Relaxed structures: Cmcm V2B3(010) on Fm-3m Cu(111)

3 cells of V2B3(010) on 5 of Cu(111), with [101] along [1-21]; the film is strained by +3.4% and −0.8% in the plane and −0.2% along its normal. The learned potential PET-MAD placed the film on the substrate, for up to three pairs of terminations. DFT then relaxed up to 6 Å on each side of the interface, with the rest of the substrate held and the rest of the film rigid, and the same atoms of each slab alone.

The interface (36 B, 30 Cu and 24 V atoms), relaxed in r2SCAN+rVV10:
90
Lattice="0 4.3716 0 -6.3098 -2.1858 0 0 0 43.2" pbc="T T F"
Cu -5.047 -1.462 7.22
Cu -3.785 0.724 7.22
Cu -1.261 0.724 7.22
Cu -2.523 2.909 7.22
Cu 0.001 2.909 7.22
Cu -3.786 -0.734 9.248
Cu -5.048 1.452 9.248
Cu -2.524 1.452 9.248
Cu 0 1.452 9.248
Cu -1.262 3.638 9.248
Cu -6.305 -2.184 11.28
Cu -5.043 0.002 11.28
Cu -2.519 0.002 11.28
Cu -3.781 2.188 11.28
Cu -1.257 2.188 11.28
Cu -5.031 -1.447 13.317
Cu -1.283 0.739 13.316
Cu -0.002 2.946 13.288
Cu -3.769 0.703 13.363
Cu -2.545 2.889 13.363
Cu -6.307 -0.667 15.251
Cu -5.011 1.475 15.32
Cu -1.293 3.662 15.317
Cu -3.757 -0.764 15.509
Cu -2.543 1.423 15.509
Cu 0 0.095 17.165
Cu -5.101 0.081 17.344
Cu -1.207 2.27 17.346
Cu -2.397 0.057 17.823
Cu -3.916 2.246 17.825
V -0.002 0.037 19.54
V -4.215 0.054 19.601
V -2.098 2.22 19.601
B -2.109 0.04 20.197
B -4.205 2.232 20.196
B -0.002 2.227 20.24
B -5.263 -1.06 21.118
B -3.157 1.136 21.127
B -1.051 3.329 21.121
V -3.157 -1.05 22.001
V -5.259 1.134 22.004
V -1.055 1.136 22.003
B -5.26 -1.054 22.859
B -3.157 1.136 22.861
B -1.054 3.324 22.86
B -2.106 0.043 23.716
B -4.208 2.228 23.716
B -0.002 2.228 23.713
V -4.209 0.042 24.576
V -0.002 0.042 24.576
V -2.105 2.228 24.576
B -2.106 0.043 25.438
B -4.209 2.228 25.438
B -0.003 2.228 25.438
B -5.26 -1.05 26.373
B -3.157 1.136 26.373
B -1.054 3.321 26.373
V -3.157 -1.05 27.034
V -5.261 1.135 27.034
V -1.054 1.135 27.034
V -5.261 -1.051 28.676
V -3.158 1.134 28.676
V -1.055 3.32 28.676
B -3.158 -1.052 29.337
B -5.261 1.133 29.337
B -1.055 1.133 29.337
B -4.208 0.042 30.273
B -0.002 0.042 30.273
B -2.105 2.228 30.273
V -2.106 0.042 31.134
V -4.209 2.228 31.134
V -0.002 2.228 31.134
B -4.21 0.042 31.998
B -0.003 0.042 31.998
B -2.106 2.228 31.998
B -3.158 -1.051 32.843
B -5.261 1.135 32.843
B -1.054 1.135 32.843
V -5.261 -1.05 33.676
V -3.157 1.135 33.676
V -1.054 3.321 33.676
B -3.158 -1.051 34.575
B -5.261 1.134 34.575
B -1.055 1.135 34.575
B -4.21 0.038 35.534
B -0.003 0.038 35.534
B -2.107 2.224 35.534
V -2.107 0.041 36.044
V -4.21 2.227 36.044
V -0.004 2.227 36.044

The strained slab of Cmcm V2B3(010) alone (36 B and 24 V atoms), relaxed in r2SCAN+rVV10:
60
Lattice="0 4.3716 0 -6.3098 -2.1858 0 0 0 30.24" pbc="T T F"
V -4.21 0.044 6.878
V -0.003 0.044 6.878
V -2.107 2.229 6.878
B -2.106 0.044 7.449
B -4.21 2.229 7.449
B -0.003 2.229 7.449
B -5.261 -1.049 8.375
B -3.158 1.136 8.375
B -1.055 3.322 8.375
V -3.158 -1.049 9.271
V -5.261 1.137 9.271
V -1.055 1.137 9.271
B -5.261 -1.049 10.122
B -3.158 1.137 10.122
B -1.055 3.322 10.122
B -2.106 0.044 10.975
B -4.21 2.229 10.975
B -0.003 2.229 10.975
V -4.21 0.044 11.838
V -0.003 0.044 11.838
V -2.106 2.229 11.838
B -2.107 0.044 12.7
B -4.21 2.23 12.7
B -0.004 2.23 12.7
B -5.261 -1.049 13.635
B -3.158 1.137 13.635
B -1.055 3.323 13.635
V -3.158 -1.049 14.297
V -5.261 1.137 14.297
V -1.055 1.137 14.297
V -5.262 -1.05 15.938
V -3.159 1.136 15.938
V -1.056 3.321 15.938
B -3.159 -1.051 16.6
B -5.262 1.135 16.6
B -1.056 1.135 16.6
B -4.209 0.043 17.535
B -0.003 0.043 17.535
B -2.106 2.229 17.535
V -2.107 0.043 18.397
V -4.21 2.229 18.397
V -0.003 2.229 18.397
B -4.21 0.044 19.261
B -0.004 0.043 19.261
B -2.107 2.229 19.261
B -3.159 -1.05 20.106
B -5.262 1.136 20.106
B -1.055 1.136 20.106
V -5.261 -1.049 20.938
V -3.158 1.137 20.938
V -1.055 3.322 20.938
B -3.159 -1.05 21.837
B -5.262 1.136 21.837
B -1.056 1.136 21.837
B -4.211 0.039 22.796
B -0.004 0.039 22.796
B -2.107 2.225 22.796
V -2.108 0.042 23.307
V -4.211 2.228 23.307
V -0.004 2.228 23.307
